Relaxed point defects in CsCu2NbTe4 (Ama2)

Each is one defect in a periodic cell, named by the atoms that it adds and removes. Nearby atoms may have rearranged, and its site needn't be the most stable one. Unless it was free, the lattice is the bulk crystal's, which may come from another functional.

One interstitial H atom (Cs6Cu12HNb6Te24, charge +1), loosely relaxed in r2SCAN+rVV10:
49
Lattice="-8.1916 0 6.0011 0 10.4074 -3.0005 -8.1916 0 -12.0022" pbc="T T T"
Cu -8.156 10.396 -14.909
Te -8.045 8.268 -13.432
Cu -10.175 8.253 -11.97
Te -6.113 10.384 -10.553
Te -10.225 6.129 -10.476
Cs -6.017 6.487 -10.488
Te -14.294 10.363 -10.512
Te -10.204 10.391 -10.509
Te -8.266 2.122 -10.447
Cu -6.128 2.13 -8.994
Nb -10.256 8.244 -8.97
Cu -4.071 10.373 -8.941
Cs -10.292 3.818 -7.463
Te -14.344 4.24 -7.535
Te -6.141 4.269 -7.508
H -7.685 9.929 -7.475
Te -8.047 8.192 -7.397
Te -4.144 8.249 -7.45
Te -12.365 8.278 -7.431
Nb -14.313 2.133 -5.978
Nb -6.098 2.14 -5.991
Cu -10.218 8.265 -5.979
Cu -12.258 0.003 -5.898
Cu -8.168 0.04 -5.943
Te -3.966 2.093 -4.461
Te -10.138 6.116 -4.531
Te -1.998 6.13 -4.488
Te -6.096 10.357 -4.525
Te -12.169 2.143 -4.44
Te -8.253 2.154 -4.445
Cs -6.006 6.511 -4.403
Cu -6.101 2.085 -2.984
Nb -10.194 8.24 -2.979
Nb -2.005 8.254 -2.954
Cu -8.156 10.384 -2.927
Cu -4.058 10.394 -2.912
Te -10.201 -0.001 -1.534
Te -2.007 0 -1.513
Cs -2.044 3.861 -1.455
Te -6.145 4.235 -1.52
Cs -10.21 3.876 -1.437
Te -8.066 8.267 -1.44
Te -4.14 8.276 -1.408
Nb -6.121 2.119 0.024
Cu -10.202 8.265 0.036
Te -3.973 2.125 1.548
Cs -6.155 6.501 1.525
Te -8.251 2.089 1.562
Cu -6.103 2.084 3.019

One interstitial H atom (Cs6Cu12HNb6Te24, charge -1), loosely relaxed in r2SCAN+rVV10:
49
Lattice="-8.1916 0 6.0011 0 10.4074 -3.0005 -8.1916 0 -12.0022" pbc="T T T"
Te -8.114 8.296 -13.476
Cu -8.179 0.005 -11.956
Cu -10.26 8.303 -12.009
Te -10.502 6.107 -10.617
Te -8.249 2.133 -10.475
Cs -6.315 6.551 -10.494
H -8.645 8.026 -10.06
Nb -10.073 8.304 -9.067
Cu -6.096 2.13 -9.02
Cu -12.238 10.29 -8.928
Te -10.227 0.097 -7.565
Te -6.096 4.296 -7.575
Te -6.115 0.006 -7.549
Cs -10.259 3.962 -7.519
Te -14.314 4.24 -7.539
Te -12.361 8.152 -7.465
Te -4.17 8.283 -7.472
Te -8.023 8.415 -7.355
Nb -14.299 2.115 -6.003
Nb -6.112 2.183 -6.019
Cu -10.219 8.319 -6.045
Cu -4.08 0.017 -5.938
Cu -8.163 0.073 -5.944
Te -12.154 2.066 -4.486
Te -8.261 2.216 -4.502
Te -3.975 2.158 -4.474
Te -10.203 6.172 -4.536
Te -2.037 6.158 -4.543
Cs -6.128 6.564 -4.498
Cu -6.13 2.171 -3.023
Nb -10.223 8.289 -2.999
Nb -2.054 8.292 -3.005
Te -10.238 0.036 -1.553
Te -6.137 0.022 -1.574
Te -2.032 0.049 -1.558
Cs -10.24 3.886 -1.5
Cs -2.007 3.904 -1.477
Te -6.135 4.307 -1.535
Te -8.077 8.315 -1.465
Te -4.2 8.316 -1.488
Cu -8.187 0.022 0.037
Cu -4.092 0.029 0.031
Nb -6.135 2.171 -0.011
Cu -10.221 8.31 -0.001
Te -8.27 2.139 1.527
Te -3.999 2.149 1.516
Te -6.112 10.357 1.459
Cs -6.142 6.565 1.557
Cu -6.131 2.092 2.998
